Relaxed surfaces of LaHg2 (P6/mmm)

Miller indices refer to the conventional cell with roughly a = 5.0 Å, c = 3.6 Å. A slab's termination, or an adsorbate's site, needn't be the most stable one. Unless it was free, the lattice is the bulk crystal's, which may come from another functional.

A (10-11) slab (8 Hg and 4 La atoms, net moment 0.7 μB), relaxed in r2SCAN:
12
Lattice="5.0161 0 0 2.508 5.6766 0 0 0 24.9613" pbc="T T F"
Hg 2.508 0.351 7.997
La 5.016 2.368 8.35
Hg 2.508 4.76 8.813
Hg 2.508 2.397 10.543
La 5.016 4.673 11.15
Hg 5.016 1.252 11.461
Hg 2.508 4.833 13.5
La 2.508 1.412 13.811
Hg 5.016 3.688 14.418
Hg 5.016 1.325 16.148
La 2.508 3.717 16.611
Hg 2.508 0.058 16.964

A (11-22) slab (16 Hg and 8 La atoms, net moment 1.9 μB), relaxed in r2SCAN:
24
Lattice="6.206 0 0 0 8.6881 0 0 0 25.9775" pbc="T T F"
La 0.069 0 8.012
Hg 3.392 1.469 7.998
Hg 3.392 7.219 7.998
Hg 1.145 2.904 9.3
La 4.104 4.344 9.278
Hg 1.145 5.784 9.3
Hg 5.255 1.459 10.76
Hg 5.255 7.229 10.76
La 2.124 0 10.87
Hg 3.243 2.893 12.23
Hg 3.243 5.795 12.23
La 0.146 4.344 12.258
La 4.282 0 13.72
Hg 1.185 1.451 13.747
Hg 1.185 7.237 13.747
La 2.304 4.344 15.107
Hg 5.379 2.885 15.218
Hg 5.379 5.803 15.218
La 0.324 0 16.699
Hg 3.283 1.44 16.677
Hg 3.283 7.248 16.677
Hg 1.036 2.875 17.979
La 4.359 4.344 17.965
Hg 1.036 5.813 17.979

A (0001) slab (8 Hg and 4 La atoms, net moment 1.1 μB), relaxed in r2SCAN with the first 6 atoms held:
12
Lattice="5.0161 0 0 -2.508 4.344 0 0 0 28.4298" pbc="T T F"
Hg 2.508 1.448 11.474
Hg 0 2.896 11.474
La 0 0 13.301
Hg 2.508 1.448 15.128
Hg 0 2.896 15.128
La 0 0 16.956
Hg 2.508 1.448 7.911
Hg 0 2.896 7.911
La 0 0 9.559
Hg 2.508 1.448 18.878
Hg 0 2.896 18.878
La 0 0 20.402

A (10-12) slab (14 Hg and 7 La atoms, net moment 1.4 μB), relaxed in r2SCAN with the first 7 atoms held:
21
Lattice="5.0161 0 0 0 9.4253 0 0 0 26.868" pbc="T T F"
Hg 0 8.881 11.75
La 0 2.834 12.311
Hg 0 6.211 12.873
Hg 2.508 4.877 13.434
La 2.508 8.255 13.995
Hg 2.508 2.207 14.557
Hg 0 0.872 15.118
Hg 2.508 9.096 7.947
Hg 0 7.608 8.594
La 0 1.418 9.019
Hg 0 4.823 9.594
Hg 2.508 3.405 10.006
La 2.508 6.635 10.533
Hg 2.508 0.717 11.149
La 0 4.265 15.581
Hg 0 7.625 16.153
Hg 2.508 6.502 17.042
La 2.508 0.412 17.403
Hg 2.508 3.635 17.783
Hg 0 2.122 18.307
La 0 5.521 18.716
